Relaxed structures: Im-3m Ta(110) on Fm-3m Al(110)

6 cells of Ta(110) on 4 of Al(110), with [1-1-1] along [1-10]; the film is strained by −1.4% and −1.4% in the plane and +1.6% along its normal. The learned potential PET-MAD placed the film on the substrate, for up to three pairs of terminations. DFT then relaxed up to 6 Å on each side of the interface, with the rest of the substrate held and the rest of the film rigid, and the same atoms of each slab alone.

The interface (Al36Ta30), relaxed in r2SCAN+rVV10:
66
Lattice="5.6254 0 0 0 7.9555 0 0 0 35.84" pbc="T T F"
Al 0 0.001 6.563
Al 2.812 0.001 6.563
Al 0 3.978 6.563
Al 2.812 3.978 6.563
Al 1.406 1.988 7.883
Al 4.218 1.988 7.883
Al 1.406 5.965 7.883
Al 4.218 5.965 7.883
Al 0.001 3.976 9.355
Al 2.814 3.976 9.355
Al 0.001 7.954 9.355
Al 2.814 7.954 9.355
Al 1.407 1.987 10.725
Al 4.22 1.987 10.725
Al 1.407 5.965 10.725
Al 4.22 5.965 10.725
Al 0 0 12.165
Al 2.813 0 12.165
Al 0 3.978 12.165
Al 2.813 3.978 12.165
Al 1.368 1.96 13.604
Al 4.181 1.96 13.604
Al 1.437 5.992 13.58
Al 4.249 5.992 13.58
Al 2.791 7.905 15.225
Al 5.604 7.905 15.224
Al 0.147 5.221 15.791
Al 2.96 5.221 15.791
Al 2.644 2.595 15.888
Al 5.457 2.595 15.888
Al 1.072 1.189 17.78
Al 3.885 1.189 17.781
Al 1.465 4.002 17.901
Al 4.278 4.002 17.901
Al 2.454 6.697 17.928
Al 5.267 6.697 17.928
Ta 2.456 2.488 20.01
Ta 5.269 2.488 20.01
Ta 0.427 5.158 20.119
Ta 3.24 5.158 20.119
Ta 1.367 7.812 20.138
Ta 4.18 7.812 20.138
Ta 0.464 1.171 22.447
Ta 3.276 1.171 22.447
Ta 1.411 3.814 22.443
Ta 4.224 3.814 22.443
Ta 2.336 6.472 22.473
Ta 5.148 6.472 22.473
Ta 2.338 2.488 24.796
Ta 5.151 2.488 24.796
Ta 0.463 5.14 24.796
Ta 3.276 5.14 24.796
Ta 1.4 7.792 24.796
Ta 4.213 7.792 24.796
Ta 0.466 1.165 27.187
Ta 3.278 1.165 27.187
Ta 1.403 3.816 27.187
Ta 4.216 3.816 27.187
Ta 2.341 6.468 27.187
Ta 5.154 6.468 27.187
Ta 2.344 2.492 29.433
Ta 5.156 2.492 29.433
Ta 0.469 5.144 29.433
Ta 3.281 5.144 29.433
Ta 1.406 7.796 29.433
Ta 4.219 7.796 29.433

The strained slab of Im-3m Ta(110) alone (Ta30), relaxed in r2SCAN+rVV10:
30
Lattice="5.6254 0 0 0 7.9555 0 0 0 22.4" pbc="T T F"
Ta 2.34 2.423 6.59
Ta 5.153 2.423 6.59
Ta 0.465 5.075 6.59
Ta 3.278 5.074 6.59
Ta 1.402 7.727 6.59
Ta 4.215 7.726 6.59
Ta 0.465 1.097 8.861
Ta 3.277 1.097 8.861
Ta 1.402 3.749 8.861
Ta 4.215 3.749 8.861
Ta 2.34 6.401 8.861
Ta 5.152 6.401 8.862
Ta 2.34 2.423 11.201
Ta 5.153 2.423 11.201
Ta 0.465 5.074 11.201
Ta 3.277 5.074 11.201
Ta 1.402 7.726 11.201
Ta 4.215 7.726 11.201
Ta 0.468 1.099 13.593
Ta 3.28 1.099 13.593
Ta 1.405 3.751 13.593
Ta 4.218 3.751 13.593
Ta 2.343 6.403 13.593
Ta 5.155 6.403 13.593
Ta 2.346 2.427 15.839
Ta 5.158 2.427 15.839
Ta 0.47 5.079 15.839
Ta 3.283 5.079 15.839
Ta 1.408 7.73 15.839
Ta 4.221 7.73 15.839
